Relaxed surfaces of Ti8Nb2CrSb5 (I422)

Miller indices refer to the conventional cell with roughly a = 10.5 Å, c = 5.4 Å. A slab's termination, or an adsorbate's site, needn't be the most stable one. Unless it was free, the lattice is the bulk crystal's, which may come from another functional.

A (001) slab (4 Cr, 8 Nb, 20 Sb and 32 Ti atoms), relaxed in RPBE with the first 33 atoms held:
64
Lattice="10.5819 0 0 0 10.5819 0 0 0 25.5232" pbc="T T F"
Cr 5.291 5.291 6.378
Sb 3.538 1.73 7.333
Sb 8.852 3.538 7.333
Sb 1.73 7.044 7.333
Sb 7.044 8.852 7.333
Ti 6.005 3.139 7.558
Ti 3.139 4.577 7.558
Ti 7.443 6.005 7.558
Ti 4.577 7.443 7.558
Ti 8.455 0.733 7.781
Ti 0.733 2.127 7.781
Ti 9.849 8.455 7.781
Ti 2.127 9.849 7.781
Cr 0 0 8.758
Nb 5.291 0 8.754
Nb 0 5.291 8.754
Sb 5.291 5.291 8.987
Ti 2.292 0.754 10.088
Ti 9.828 2.292 10.088
Ti 0.754 8.29 10.088
Ti 8.29 9.828 10.088
Sb 7.063 1.772 10.169
Ti 4.537 2.999 10.249
Sb 1.772 3.519 10.169
Ti 7.582 4.537 10.249
Ti 2.999 6.045 10.249
Sb 8.81 7.063 10.169
Ti 6.045 7.582 10.249
Sb 3.519 8.81 10.169
Sb 0 0 11.512
Nb 5.291 0 11.512
Nb 0 5.291 11.512
Cr 5.291 5.291 11.512
Sb 3.499 1.744 12.778
Ti 6.03 3.066 12.787
Sb 8.838 3.499 12.778
Ti 3.066 4.552 12.787
Ti 7.516 6.03 12.787
Sb 1.744 7.083 12.778
Ti 4.552 7.516 12.787
Sb 7.083 8.838 12.778
Ti 8.313 0.787 12.968
Ti 0.787 2.269 12.968
Ti 9.794 8.313 12.968
Ti 2.269 9.794 12.968
Cr 0 0 14.185
Nb 5.291 0 14.279
Nb 0 5.291 14.279
Sb 5.291 5.291 14.437
Ti 4.574 2.659 15.298
Ti 7.923 4.574 15.298
Ti 2.659 6.008 15.298
Ti 6.008 7.923 15.298
Ti 2.297 0.61 15.405
Ti 9.972 2.297 15.405
Ti 0.61 8.284 15.405
Ti 8.284 9.972 15.405
Sb 7.203 1.925 15.818
Sb 1.925 3.378 15.818
Sb 8.657 7.203 15.818
Sb 3.378 8.657 15.818
Nb 5.291 0 16.653
Nb 0 5.291 16.653
Sb 0 0 16.978

A (001) slab (4 Cr, 8 Nb, 20 Sb and 32 Ti atoms), relaxed in RPBE with the first 35 atoms held:
64
Lattice="10.5819 0 0 0 10.5819 0 0 0 25.5232" pbc="T T F"
Sb 0 0 6.04
Nb 5.291 0 6.345
Nb 0 5.291 6.345
Sb 7.208 1.921 7.192
Sb 1.921 3.374 7.192
Sb 8.661 7.208 7.192
Sb 3.374 8.661 7.192
Ti 2.291 0.612 7.619
Ti 9.969 2.291 7.619
Ti 0.612 8.291 7.619
Ti 8.291 9.969 7.619
Ti 4.587 2.667 7.673
Ti 7.915 4.587 7.673
Ti 2.667 5.995 7.673
Ti 5.995 7.915 7.673
Nb 5.291 0 8.726
Nb 0 5.291 8.726
Sb 5.291 5.291 8.653
Cr 0 0 8.84
Ti 8.29 0.754 10.088
Ti 0.754 2.292 10.088
Ti 9.828 8.29 10.088
Ti 2.292 9.828 10.088
Sb 3.519 1.772 10.169
Ti 6.045 2.999 10.249
Sb 8.81 3.519 10.169
Ti 2.999 4.537 10.249
Ti 7.582 6.045 10.249
Sb 1.772 7.063 10.169
Ti 4.537 7.582 10.249
Sb 7.063 8.81 10.169
Sb 0 0 11.512
Nb 5.291 0 11.512
Nb 0 5.291 11.512
Cr 5.291 5.291 11.512
Ti 2.359 0.813 12.836
Ti 9.769 2.359 12.836
Ti 4.515 2.984 12.778
Ti 7.598 4.515 12.778
Ti 2.984 6.067 12.778
Ti 6.067 7.598 12.778
Ti 0.813 8.223 12.836
Ti 8.223 9.769 12.836
Sb 7.039 1.753 12.873
Sb 1.753 3.542 12.873
Sb 8.829 7.039 12.873
Sb 3.542 8.829 12.873
Sb 5.291 5.291 14.026
Cr 0 0 14.229
Nb 5.291 0 14.281
Nb 0 5.291 14.281
Ti 8.48 0.718 15.182
Ti 0.718 2.102 15.182
Ti 9.864 8.48 15.182
Ti 2.102 9.864 15.182
Ti 5.999 3.139 15.464
Ti 3.139 4.583 15.464
Ti 7.443 5.999 15.464
Ti 4.583 7.443 15.464
Sb 3.527 1.73 15.675
Sb 8.852 3.527 15.675
Sb 1.73 7.055 15.675
Sb 7.055 8.852 15.675
Cr 5.291 5.291 16.639

A (001) slab with OH added as an adsorbate (4 Cr, 1 H, 8 Nb, 1 O, 20 Sb and 32 Ti atoms), relaxed in RPBE with the first 35 atoms held:
66
Lattice="10.5819 0 0 0 10.5819 0 0 0 25.5232" pbc="T T F"
Sb 0 0 6.04
Nb 5.291 0 6.345
Nb 0 5.291 6.345
Sb 7.208 1.921 7.192
Sb 1.921 3.374 7.192
Sb 8.661 7.208 7.192
Sb 3.374 8.661 7.192
Ti 2.291 0.612 7.619
Ti 9.969 2.291 7.619
Ti 0.612 8.291 7.619
Ti 8.291 9.969 7.619
Ti 4.587 2.667 7.673
Ti 7.915 4.587 7.673
Ti 2.667 5.995 7.673
Ti 5.995 7.915 7.673
Nb 5.291 0 8.726
Nb 0 5.291 8.726
Sb 5.291 5.291 8.653
Cr 0 0 8.84
Ti 8.29 0.754 10.088
Ti 0.754 2.292 10.088
Ti 9.828 8.29 10.088
Ti 2.292 9.828 10.088
Sb 3.519 1.772 10.169
Ti 6.045 2.999 10.249
Sb 8.81 3.519 10.169
Ti 2.999 4.537 10.249
Ti 7.582 6.045 10.249
Sb 1.772 7.063 10.169
Ti 4.537 7.582 10.249
Sb 7.063 8.81 10.169
Sb 0 0 11.512
Nb 5.291 0 11.512
Nb 0 5.291 11.512
Cr 5.291 5.291 11.512
Ti 2.355 0.813 12.832
Ti 9.772 2.357 12.833
Ti 4.519 2.988 12.764
Ti 7.585 4.515 12.77
Ti 2.988 6.068 12.767
Ti 6.062 7.59 12.767
Ti 0.809 8.226 12.834
Ti 8.227 9.768 12.833
Sb 7.04 1.753 12.869
Sb 1.759 3.544 12.87
Sb 8.824 7.035 12.879
Sb 3.542 8.828 12.87
Sb 5.283 5.289 14.056
Cr 0.001 0.002 14.216
Nb 0.008 5.291 14.274
Nb 5.292 10.58 14.276
Ti 8.479 0.718 15.18
Ti 0.718 2.104 15.182
Ti 9.868 8.486 15.182
Ti 2.105 9.872 15.182
Ti 6.018 3.096 15.454
Ti 3.108 4.58 15.47
Ti 7.444 5.997 15.489
Ti 4.569 7.489 15.456
Sb 3.525 1.733 15.651
Sb 8.857 3.524 15.652
Sb 1.729 7.066 15.656
Sb 7.063 8.852 15.652
Cr 5.289 5.292 16.674
O 5.199 5.269 18.463
H 5.935 5.573 19.019

A (001) slab with OH added as an adsorbate (4 Cr, 1 H, 8 Nb, 1 O, 20 Sb and 32 Ti atoms), relaxed in RPBE with the first 33 atoms held:
66
Lattice="10.5819 0 0 0 10.5819 0 0 0 25.5232" pbc="T T F"
Cr 5.291 5.291 6.378
Sb 3.538 1.73 7.333
Sb 8.852 3.538 7.333
Sb 1.73 7.044 7.333
Sb 7.044 8.852 7.333
Ti 6.005 3.139 7.558
Ti 3.139 4.577 7.558
Ti 7.443 6.005 7.558
Ti 4.577 7.443 7.558
Ti 8.455 0.733 7.781
Ti 0.733 2.127 7.781
Ti 9.849 8.455 7.781
Ti 2.127 9.849 7.781
Cr 0 0 8.758
Nb 5.291 0 8.754
Nb 0 5.291 8.754
Sb 5.291 5.291 8.987
Ti 2.292 0.754 10.088
Ti 9.828 2.292 10.088
Ti 0.754 8.29 10.088
Ti 8.29 9.828 10.088
Sb 7.063 1.772 10.169
Ti 4.537 2.999 10.249
Sb 1.772 3.519 10.169
Ti 7.582 4.537 10.249
Ti 2.999 6.045 10.249
Sb 8.81 7.063 10.169
Ti 6.045 7.582 10.249
Sb 3.519 8.81 10.169
Sb 0 0 11.512
Nb 5.291 0 11.512
Nb 0 5.291 11.512
Cr 5.291 5.291 11.512
Sb 3.516 1.729 12.764
Ti 6.035 3.052 12.804
Sb 8.845 3.492 12.751
Ti 3.044 4.51 12.789
Ti 7.549 6.015 12.798
Ti 4.548 7.577 12.784
Sb 7.092 8.844 12.778
Ti 0.81 2.309 12.887
Sb 1.76 7.018 12.865
Ti 2.287 9.77 12.897
Ti 8.279 0.795 12.971
Ti 9.814 8.254 12.993
Cr 0.077 10.535 14.195
Nb 5.315 0.023 14.305
Nb 10.55 5.236 14.302
Sb 5.278 5.31 14.392
Ti 4.585 2.703 15.246
Ti 7.83 4.47 15.209
Ti 2.233 0.643 15.302
Ti 9.927 2.158 15.274
Ti 6.164 7.895 15.356
Ti 8.339 9.853 15.427
Sb 1.841 3.427 15.541
Ti 0.694 8.285 15.468
Sb 3.497 8.752 15.613
Ti 2.797 6.026 15.721
Sb 7.162 1.81 15.791
Sb 8.8 7.023 15.833
Nb 5.705 10.126 16.75
Nb 0.577 5.707 16.85
Sb 0.045 10.573 16.999
O 2.538 5.896 17.751
H 2.752 6.651 18.323

A (001) slab with OH added as an adsorbate (4 Cr, 1 H, 8 Nb, 1 O, 20 Sb and 32 Ti atoms), relaxed in RPBE with the first 33 atoms held:
66
Lattice="10.5819 0 0 0 10.5819 0 0 0 25.5232" pbc="T T F"
Cr 5.291 5.291 6.378
Sb 3.538 1.73 7.333
Sb 8.852 3.538 7.333
Sb 1.73 7.044 7.333
Sb 7.044 8.852 7.333
Ti 6.005 3.139 7.558
Ti 3.139 4.577 7.558
Ti 7.443 6.005 7.558
Ti 4.577 7.443 7.558
Ti 8.455 0.733 7.781
Ti 0.733 2.127 7.781
Ti 9.849 8.455 7.781
Ti 2.127 9.849 7.781
Cr 0 0 8.758
Nb 5.291 0 8.754
Nb 0 5.291 8.754
Sb 5.291 5.291 8.987
Ti 2.292 0.754 10.088
Ti 9.828 2.292 10.088
Ti 0.754 8.29 10.088
Ti 8.29 9.828 10.088
Sb 7.063 1.772 10.169
Ti 4.537 2.999 10.249
Sb 1.772 3.519 10.169
Ti 7.582 4.537 10.249
Ti 2.999 6.045 10.249
Sb 8.81 7.063 10.169
Ti 6.045 7.582 10.249
Sb 3.519 8.81 10.169
Sb 0 0 11.512
Nb 5.291 0 11.512
Nb 0 5.291 11.512
Cr 5.291 5.291 11.512
Sb 8.841 3.488 12.746
Sb 3.516 1.733 12.782
Ti 6.03 3.068 12.793
Ti 3.049 4.523 12.808
Ti 7.522 6.022 12.793
Sb 1.767 7.041 12.846
Ti 4.553 7.554 12.784
Sb 7.103 8.847 12.758
Ti 0.809 2.288 12.894
Ti 2.283 9.778 12.878
Ti 8.315 0.785 13.031
Ti 9.847 8.286 13.035
Cr 10.573 0.017 14.201
Nb 5.356 0.04 14.298
Nb 0.017 5.224 14.29
Sb 5.279 5.297 14.428
Ti 7.863 4.448 15.244
Ti 2.249 0.605 15.308
Ti 4.623 2.681 15.266
Ti 6.132 7.905 15.337
Ti 9.985 2.181 15.358
Sb 3.511 8.742 15.448
Ti 2.69 6.02 15.518
Ti 0.694 8.132 15.533
Ti 8.37 9.863 15.51
Sb 1.931 3.354 15.697
Sb 8.714 7.053 15.733
Sb 7.201 1.807 15.857
Nb 0.123 5.272 16.701
Nb 5.63 10.167 16.737
Sb 0.099 10.523 17.006
O 1.564 6.86 17.133
H 1.897 7.278 17.945

A (001) slab (4 Cr, 8 Nb, 20 Sb and 32 Ti atoms), relaxed in RPBE with the first 33 atoms held:
64
Lattice="10.5819 0 0 0 10.5819 0 0 0 25.5232" pbc="T T F"
Cr 5.291 5.291 6.378
Sb 3.538 1.73 7.333
Sb 8.852 3.538 7.333
Sb 1.73 7.044 7.333
Sb 7.044 8.852 7.333
Ti 6.005 3.139 7.558
Ti 3.139 4.577 7.558
Ti 7.443 6.005 7.558
Ti 4.577 7.443 7.558
Ti 8.455 0.733 7.781
Ti 0.733 2.127 7.781
Ti 9.849 8.455 7.781
Ti 2.127 9.849 7.781
Cr 0 0 8.758
Nb 5.291 0 8.754
Nb 0 5.291 8.754
Sb 5.291 5.291 8.987
Ti 2.292 0.754 10.088
Ti 9.828 2.292 10.088
Ti 0.754 8.29 10.088
Ti 8.29 9.828 10.088
Sb 7.063 1.772 10.169
Ti 4.537 2.999 10.249
Sb 1.772 3.519 10.169
Ti 7.582 4.537 10.249
Ti 2.999 6.045 10.249
Sb 8.81 7.063 10.169
Ti 6.045 7.582 10.249
Sb 3.519 8.81 10.169
Sb 0 0 11.512
Nb 5.291 0 11.512
Nb 0 5.291 11.512
Cr 5.291 5.291 11.512
Sb 3.519 1.738 12.778
Ti 6.045 3.049 12.792
Sb 8.853 3.493 12.753
Ti 3.041 4.528 12.794
Ti 7.547 6.021 12.778
Sb 1.739 7.062 12.794
Ti 4.548 7.558 12.778
Sb 7.082 8.851 12.773
Ti 0.809 2.279 12.912
Ti 2.283 9.789 12.944
Ti 8.295 0.793 12.985
Ti 9.797 8.286 13.006
Cr 0.067 10.565 14.196
Nb 5.304 0.012 14.322
Nb 0.018 5.248 14.32
Sb 5.307 5.302 14.385
Ti 4.593 2.715 15.246
Ti 7.862 4.486 15.216
Ti 2.276 0.648 15.349
Ti 9.965 2.212 15.31
Ti 6.124 7.907 15.339
Ti 2.706 6.059 15.355
Ti 0.691 8.265 15.479
Ti 8.347 9.881 15.466
Sb 1.906 3.418 15.725
Sb 3.48 8.73 15.742
Sb 7.176 1.83 15.783
Sb 8.765 7.071 15.769
Nb 0.467 5.632 16.758
Nb 5.716 10.149 16.758
Sb 0.054 0.005 17.002
